Relaxed point defects in HfTi5C4 (C2/m)

Each is one defect in a periodic cell, named by the atoms that it adds and removes. Nearby atoms may have rearranged, and its site needn't be the most stable one. Unless it was free, the lattice is the bulk crystal's, which may come from another functional.

One interstitial Ni atom (C32Hf8NiTi40), relaxed in r2SCAN with the lattice free:
81
Lattice="-13.4624 -0.0473 0.0216 -15.0806 -6.319 6.0764 -30.1171 -0.0919 12.1675" pbc="T T T"
C -11.295 -0.077 0.497
Ti -9.23 -0.097 0.657
C -13.829 -1.624 1.624
Ti -11.71 -1.611 1.916
Ti -7.579 -1.558 3.023
Ti -14.228 -0.054 3.054
Ti -16.777 -1.617 4.14
Ti -23.552 -3.205 4.167
Ti -23.731 -0.136 4.328
C -21.444 -3.19 4.472
C -14.68 -1.625 4.475
Ti -26.098 -4.799 5.163
Ti -19.337 -3.188 5.191
Ti -26.07 -1.699 5.267
C -23.99 -4.797 5.425
C -17.251 -3.188 5.485
C -24.006 -1.726 5.624
Hf -21.802 -4.768 6.078
Hf -15.072 -3.203 6.078
Hf -21.803 -1.628 6.085
Hf -15.062 -0.059 6.082
C -19.609 -1.609 6.637
C -19.616 -4.754 6.658
C -26.351 -3.269 6.686
C -26.354 -0.111 6.719
Ti -17.533 -4.761 6.946
Ti -17.525 -1.624 6.942
Ti -24.255 -3.293 7.015
Ti -24.272 -0.105 7.052
C -22.247 -6.303 7.693
C -28.902 -4.82 7.702
C -22.119 -3.166 7.697
C -28.911 -1.682 7.705
Ti -20.1 -6.324 8.024
Ti -26.757 -4.854 7.996
Ti -20.009 -3.161 7.987
Ti -26.813 -1.694 8.048
Ni -24.117 -5.571 8.769
Ti -29.353 -3.262 9.117
Ti -29.343 -0.109 9.117
Ti -35.695 -4.631 9.23
Ti -35.991 -1.636 9.16
Ti -31.889 -4.806 10.226
Ti -38.518 -3.346 10.195
Ti -31.866 -1.667 10.234
Ti -38.529 -0.147 10.158
C -36.552 -6.357 10.526
C -29.764 -4.814 10.548
C -29.77 -1.679 10.536
C -36.418 -3.219 10.591
Ti -41.143 -1.755 11.238
Ti -34.407 -6.374 11.288
Ti -41.152 -4.85 11.331
Ti -34.375 -3.206 11.355
C -39.032 -1.765 11.461
C -32.324 -6.372 11.572
C -32.308 -3.231 11.6
C -39.068 -4.832 11.658
Hf -30.123 -0.106 12.149
Hf -36.863 -4.823 12.175
Hf -30.135 -3.24 12.155
Hf -36.858 -1.676 12.172
C -34.68 -4.801 12.773
C -41.415 -3.282 12.752
C -34.675 -1.658 12.796
Ti -32.595 -4.805 13.044
Ti -39.328 -3.27 13.023
Ti -32.577 -1.657 13.056
C -37.238 -6.379 13.781
C -43.981 -4.852 13.783
C -37.255 -3.241 13.773
Ti -35.13 -6.372 14.094
Ti -41.885 -4.851 14.12
Ti -35.155 -3.239 14.127
Ti -51.116 -4.842 15.225
Ti -44.384 -3.278 15.211
Ti -46.927 -4.846 16.304
C -51.531 -6.423 16.646
C -44.828 -4.854 16.621
Ti -49.467 -6.408 17.394
C -47.384 -6.418 17.658
